Relaxed structures from a DFT study of CH3N(CH)CH2 adsorbed on Ni-terminated δ-Ni2Si(100) (axes b < a < c)

They can include metastable forms and reference structures, such as a clean host or a free molecule. Learned potentials proposed many of the starting structures, and made any amorphous part.

A slab (C3H6NNi48Si24), relaxed in rev-vdW-DF2 with the first 32 atoms held:
82
Lattice="10.2355 0 0 -0.551 10.2207 0 0 0 25" pbc="T T F"
Ni 0.311 1.679 6
Ni 7.85 4.234 6
Ni 5.154 6.789 6
Ni 2.457 9.344 6
Ni 4.737 0.949 6.646
Ni 2.041 3.504 6.646
Ni 9.58 6.059 6.646
Ni 6.883 8.614 6.646
Si 9.008 0.055 6.872
Si 6.311 2.61 6.872
Si 3.615 5.165 6.872
Si 0.918 7.72 6.872
Si 2.542 1.332 7.232
Si -0.155 3.887 7.232
Si 7.384 6.443 7.232
Si 4.687 8.998 7.232
Ni 8.507 2.226 7.459
Ni 5.81 4.782 7.459
Ni 3.114 7.337 7.459
Ni 0.417 9.892 7.459
Ni 6.777 0.401 8.104
Ni 4.081 2.956 8.104
Ni 1.384 5.511 8.104
Ni 8.923 8.067 8.104
Ni 0.762 2.154 8.508
Ni 8.3 4.709 8.508
Ni 5.604 7.264 8.508
Ni 2.907 9.819 8.508
Ni 9.268 0.329 9.154
Ni 6.571 2.884 9.154
Ni 3.874 5.439 9.154
Ni 1.178 7.994 9.154
Si 4.99 1.221 9.282
Si 2.295 3.781 9.347
Si 9.84 6.332 9.348
Si 7.151 8.883 9.342
Si 8.729 2.457 9.798
Si 6.031 5.017 9.79
Si 3.337 7.571 9.792
Si 0.638 10.128 9.794
Ni 2.766 1.578 9.916
Ni 0.075 4.133 9.929
Ni 7.617 6.684 9.926
Ni 4.924 9.241 9.893
Ni 1.799 5.954 10.539
Ni 9.34 8.501 10.537
Ni 7.197 0.811 10.565
Ni 4.468 3.399 10.552
Ni 0.344 1.727 11.044
Ni 7.886 4.27 11.044
Ni 5.199 6.833 11.04
Ni 2.483 9.371 11.069
Ni 4.713 0.929 11.472
Ni 2.033 3.466 11.576
Ni 9.559 6.034 11.577
Ni 6.855 8.601 11.57
Si 6.244 2.54 12.148
Si 2.535 1.307 12.246
Ni 8.478 2.195 12.242
Ni 5.78 4.761 12.212
Ni 3.099 7.286 12.233
Si 4.658 8.989 12.194
Ni 0.367 9.87 12.222
Si -0.169 3.862 12.257
Si 3.539 5.054 12.302
Si 7.367 6.43 12.255
Si 0.858 7.653 12.282
Si 8.355 10.199 12.318
Ni 1.343 5.466 12.896
Ni 8.886 8.024 12.897
Ni 6.671 0.407 12.977
Ni 4.094 2.855 12.974
C 5.798 0.27 14.621
C 4.672 2.451 14.818
H 5.601 3.015 14.991
N 4.914 1.06 15.197
H 5.357 9.545 15.177
H 3.881 2.851 15.468
H 3.014 0.677 16.002
C 4.069 0.576 16.299
H 3.735 9.742 16.498
H 4.243 1.177 17.203

A slab (C3H6NNi48Si24), relaxed in rev-vdW-DF2 with the first 32 atoms held:
82
Lattice="10.2355 0 0 -0.551 10.2207 0 0 0 25" pbc="T T F"
Ni 0.311 1.679 6
Ni 7.85 4.234 6
Ni 5.154 6.789 6
Ni 2.457 9.344 6
Ni 4.737 0.949 6.646
Ni 2.041 3.504 6.646
Ni 9.58 6.059 6.646
Ni 6.883 8.614 6.646
Si 9.008 0.055 6.872
Si 6.311 2.61 6.872
Si 3.615 5.165 6.872
Si 0.918 7.72 6.872
Si 2.542 1.332 7.232
Si -0.155 3.887 7.232
Si 7.384 6.443 7.232
Si 4.687 8.998 7.232
Ni 8.507 2.226 7.459
Ni 5.81 4.782 7.459
Ni 3.114 7.337 7.459
Ni 0.417 9.892 7.459
Ni 6.777 0.401 8.104
Ni 4.081 2.956 8.104
Ni 1.384 5.511 8.104
Ni 8.923 8.067 8.104
Ni 0.762 2.154 8.508
Ni 8.3 4.709 8.508
Ni 5.604 7.264 8.508
Ni 2.907 9.819 8.508
Ni 9.268 0.329 9.154
Ni 6.571 2.884 9.154
Ni 3.874 5.439 9.154
Ni 1.178 7.994 9.154
Si 4.996 1.22 9.351
Si 2.289 3.779 9.36
Si 9.841 6.322 9.361
Si 7.14 8.887 9.351
Si 8.735 2.467 9.764
Si 6.046 5.015 9.791
Si 3.34 7.575 9.787
Si 0.638 10.14 9.791
Ni 2.778 1.584 9.925
Ni 7.623 6.692 9.925
Ni 4.912 9.235 9.927
Ni 0.073 4.128 9.994
Ni 7.162 0.807 10.507
Ni 4.489 3.401 10.536
Ni 9.345 8.497 10.536
Ni 1.799 5.95 10.554
Ni 0.367 1.748 11.049
Ni 7.916 4.293 11.049
Ni 5.214 6.827 11.028
Ni 2.492 9.407 11.028
Ni 4.708 0.931 11.585
Ni 2 3.508 11.602
Ni 9.587 6.018 11.604
Ni 6.867 8.584 11.585
Ni 8.444 2.16 12.08
Ni 5.801 4.753 12.217
Si 3.579 5.117 12.228
Ni 3.12 7.344 12.186
Si 0.872 7.681 12.232
Ni 0.389 9.88 12.217
Si 2.513 1.343 12.256
Si 6.236 2.539 12.289
Si 7.396 6.413 12.256
Si 4.686 8.997 12.265
Si 8.391 10.196 12.289
Si -0.171 3.868 12.455
Ni 6.748 0.37 12.896
Ni 4.047 2.934 12.895
Ni 1.428 5.555 12.93
Ni 8.902 8.032 12.896
C 9.752 3.526 14.359
H 9.981 2.471 14.591
H 8.688 3.695 14.598
C 1.163 5.265 14.725
N 0.331 4.382 15.231
H 1.701 5.828 15.506
C 0.145 4.169 16.668
H 0.405 3.131 16.926
H 9.327 4.34 16.934
H 0.784 4.86 17.229

A slab (C3H6NNi48Si24), relaxed in rev-vdW-DF2 with the first 32 atoms held:
82
Lattice="10.2355 0 0 -0.551 10.2207 0 0 0 25" pbc="T T F"
Ni 0.311 1.679 6
Ni 7.85 4.234 6
Ni 5.154 6.789 6
Ni 2.457 9.344 6
Ni 4.737 0.949 6.646
Ni 2.041 3.504 6.646
Ni 9.58 6.059 6.646
Ni 6.883 8.614 6.646
Si 9.008 0.055 6.872
Si 6.311 2.61 6.872
Si 3.615 5.165 6.872
Si 0.918 7.72 6.872
Si 2.542 1.332 7.232
Si -0.155 3.887 7.232
Si 7.384 6.443 7.232
Si 4.687 8.998 7.232
Ni 8.507 2.226 7.459
Ni 5.81 4.782 7.459
Ni 3.114 7.337 7.459
Ni 0.417 9.892 7.459
Ni 6.777 0.401 8.104
Ni 4.081 2.956 8.104
Ni 1.384 5.511 8.104
Ni 8.923 8.067 8.104
Ni 0.762 2.154 8.508
Ni 8.3 4.709 8.508
Ni 5.604 7.264 8.508
Ni 2.907 9.819 8.508
Ni 9.268 0.329 9.154
Ni 6.571 2.884 9.154
Ni 3.874 5.439 9.154
Ni 1.178 7.994 9.154
Si 2.303 3.77 9.339
Si 9.837 6.326 9.295
Si 7.136 8.895 9.338
Si 4.996 1.221 9.353
Si 8.732 2.463 9.796
Si 6.041 5.016 9.79
Si 3.336 7.574 9.785
Si 0.639 10.127 9.789
Ni 2.774 1.575 9.938
Ni 0.079 4.126 9.922
Ni 7.617 6.694 9.899
Ni 4.918 9.243 9.933
Ni 7.192 0.848 10.538
Ni 4.505 3.392 10.533
Ni 1.799 5.93 10.556
Ni 9.309 8.511 10.554
Ni 0.358 1.714 11.04
Ni 5.186 6.825 11.036
Ni 2.492 9.38 11.047
Ni 7.896 4.272 11.069
Ni 9.57 6.035 11.499
Ni 4.715 0.924 11.585
Ni 2.006 3.497 11.57
Ni 6.873 8.59 11.566
Si 0.858 7.656 12.111
Ni 8.493 2.183 12.229
Ni 5.782 4.745 12.227
Si 3.548 5.085 12.212
Si 7.348 6.425 12.195
Ni 3.098 7.31 12.221
Ni 0.385 9.86 12.228
Si 2.516 1.318 12.268
Si 6.249 2.53 12.296
Si -0.159 3.875 12.264
Si 4.679 8.978 12.265
Si 8.389 10.172 12.301
Ni 6.746 0.354 12.902
Ni 4.038 2.919 12.89
Ni 1.355 5.514 12.986
Ni 8.915 7.934 12.961
H 8.859 5.984 14.624
C 1.277 6.32 14.665
C 9.184 7.029 14.704
N 0.309 7.028 15.215
H 2.207 6.377 15.252
H 8.537 7.573 15.407
H 0.308 8.975 15.989
C 0.561 7.956 16.324
H 1.619 7.922 16.603
H -0.068 7.697 17.187

A slab (C3H6NNi48Si24), relaxed in rev-vdW-DF2 with the first 32 atoms held:
82
Lattice="10.2355 0 0 -0.551 10.2207 0 0 0 25" pbc="T T F"
Ni 0.311 1.679 6
Ni 7.85 4.234 6
Ni 5.154 6.789 6
Ni 2.457 9.344 6
Ni 4.737 0.949 6.646
Ni 2.041 3.504 6.646
Ni 9.58 6.059 6.646
Ni 6.883 8.614 6.646
Si 9.008 0.055 6.872
Si 6.311 2.61 6.872
Si 3.615 5.165 6.872
Si 0.918 7.72 6.872
Si 2.542 1.332 7.232
Si -0.155 3.887 7.232
Si 7.384 6.443 7.232
Si 4.687 8.998 7.232
Ni 8.507 2.226 7.459
Ni 5.81 4.782 7.459
Ni 3.114 7.337 7.459
Ni 0.417 9.892 7.459
Ni 6.777 0.401 8.104
Ni 4.081 2.956 8.104
Ni 1.384 5.511 8.104
Ni 8.923 8.067 8.104
Ni 0.762 2.154 8.508
Ni 8.3 4.709 8.508
Ni 5.604 7.264 8.508
Ni 2.907 9.819 8.508
Ni 9.268 0.329 9.154
Ni 6.571 2.884 9.154
Ni 3.874 5.439 9.154
Ni 1.178 7.994 9.154
Si 7.123 8.877 9.221
Si 4.982 1.231 9.394
Si 2.309 3.773 9.371
Si 9.85 6.324 9.361
Si 0.666 10.151 9.734
Si 8.73 2.487 9.779
Si 6.041 5.01 9.796
Si 3.338 7.581 9.807
Ni 0.093 4.139 9.945
Ni 7.634 6.696 9.887
Ni 4.905 9.241 9.923
Ni 2.781 1.577 9.972
Ni 7.112 0.891 10.547
Ni 4.496 3.393 10.544
Ni 1.811 5.948 10.539
Ni 9.446 8.503 10.591
Ni 0.371 1.709 11.016
Ni 7.932 4.333 11.009
Ni 5.192 6.776 11.084
Ni 2.361 9.381 11.104
Ni 6.882 8.572 11.401
Ni 2.022 3.482 11.605
Ni 9.552 6.1 11.622
Si 9.005 0.093 11.731
Ni 4.745 0.847 11.656
Ni 8.465 2.264 12.183
Ni 5.832 4.66 12.235
Si 7.345 6.411 12.211
Ni 3.097 7.302 12.23
Si 0.859 7.679 12.235
Si 4.712 8.934 12.239
Si 2.514 1.29 12.298
Si -0.161 3.904 12.288
Si 3.588 5.085 12.301
Si 6.231 2.403 12.428
Ni 0.298 9.887 12.544
Ni 4.043 2.894 12.907
Ni 1.37 5.495 12.902
Ni 7.053 0.163 12.98
Ni 8.715 8.141 12.966
C 7.408 9.244 14.231
H 9.882 0.932 14.415
C -0.49 10.136 14.363
N 8.709 9.157 14.708
H 6.777 8.532 14.784
H 0.359 10 15.046
H -0.224 7.913 15.804
H 8.276 7.503 15.948
C 8.999 8.326 15.895
H 8.934 8.949 16.801

A slab (C3H6NNi48Si24), relaxed in rev-vdW-DF2 with the first 32 atoms held:
82
Lattice="10.2355 0 0 -0.551 10.2207 0 0 0 25" pbc="T T F"
Ni 0.311 1.679 6
Ni 7.85 4.234 6
Ni 5.154 6.789 6
Ni 2.457 9.344 6
Ni 4.737 0.949 6.646
Ni 2.041 3.504 6.646
Ni 9.58 6.059 6.646
Ni 6.883 8.614 6.646
Si 9.008 0.055 6.872
Si 6.311 2.61 6.872
Si 3.615 5.165 6.872
Si 0.918 7.72 6.872
Si 2.542 1.332 7.232
Si -0.155 3.887 7.232
Si 7.384 6.443 7.232
Si 4.687 8.998 7.232
Ni 8.507 2.226 7.459
Ni 5.81 4.782 7.459
Ni 3.114 7.337 7.459
Ni 0.417 9.892 7.459
Ni 6.777 0.401 8.104
Ni 4.081 2.956 8.104
Ni 1.384 5.511 8.104
Ni 8.923 8.067 8.104
Ni 0.762 2.154 8.508
Ni 8.3 4.709 8.508
Ni 5.604 7.264 8.508
Ni 2.907 9.819 8.508
Ni 9.268 0.329 9.154
Ni 6.571 2.884 9.154
Ni 3.874 5.439 9.154
Ni 1.178 7.994 9.154
Si 4.989 1.225 9.338
Si 9.846 6.327 9.338
Si 7.136 8.885 9.295
Si 2.298 3.777 9.353
Si 8.732 2.462 9.785
Si 6.032 5.025 9.789
Si 3.338 7.574 9.796
Si 0.64 10.127 9.789
Ni 2.772 1.578 9.938
Ni 0.078 4.131 9.933
Ni 7.622 6.689 9.9
Ni 4.914 9.244 9.922
Ni 4.493 3.404 10.533
Ni 1.808 5.95 10.538
Ni 7.173 0.838 10.556
Ni 9.346 8.477 10.553
Ni 0.345 1.716 11.047
Ni 7.885 4.269 11.036
Ni 2.49 9.392 11.04
Ni 5.19 6.837 11.068
Ni 6.859 8.604 11.5
Ni 4.733 0.914 11.57
Ni 2.017 3.48 11.585
Ni 9.556 6.049 11.567
Si 8.397 10.213 12.108
Ni 8.482 2.21 12.221
Si 6.236 2.54 12.21
Ni 5.776 4.753 12.227
Si 7.37 6.407 12.197
Ni 3.072 7.321 12.229
Ni 0.387 9.86 12.227
Si 2.53 1.307 12.268
Si -0.174 3.879 12.265
Si 3.539 5.099 12.296
Si 0.819 7.648 12.3
Si 4.676 8.993 12.264
Ni 4.046 2.912 12.89
Ni 1.339 5.478 12.902
Ni 6.783 0.374 12.986
Ni 8.794 8.054 12.961
H 6.862 7.903 14.636
C 7.598 0.35 14.662
C 7.887 8.287 14.709
H 7.605 1.284 15.244
N 7.813 9.648 15.213
H 8.47 7.675 15.412
H -0.47 9.769 15.964
C 8.736 9.96 16.31
H 9.192 0.795 16.584
H 8.526 9.322 17.179
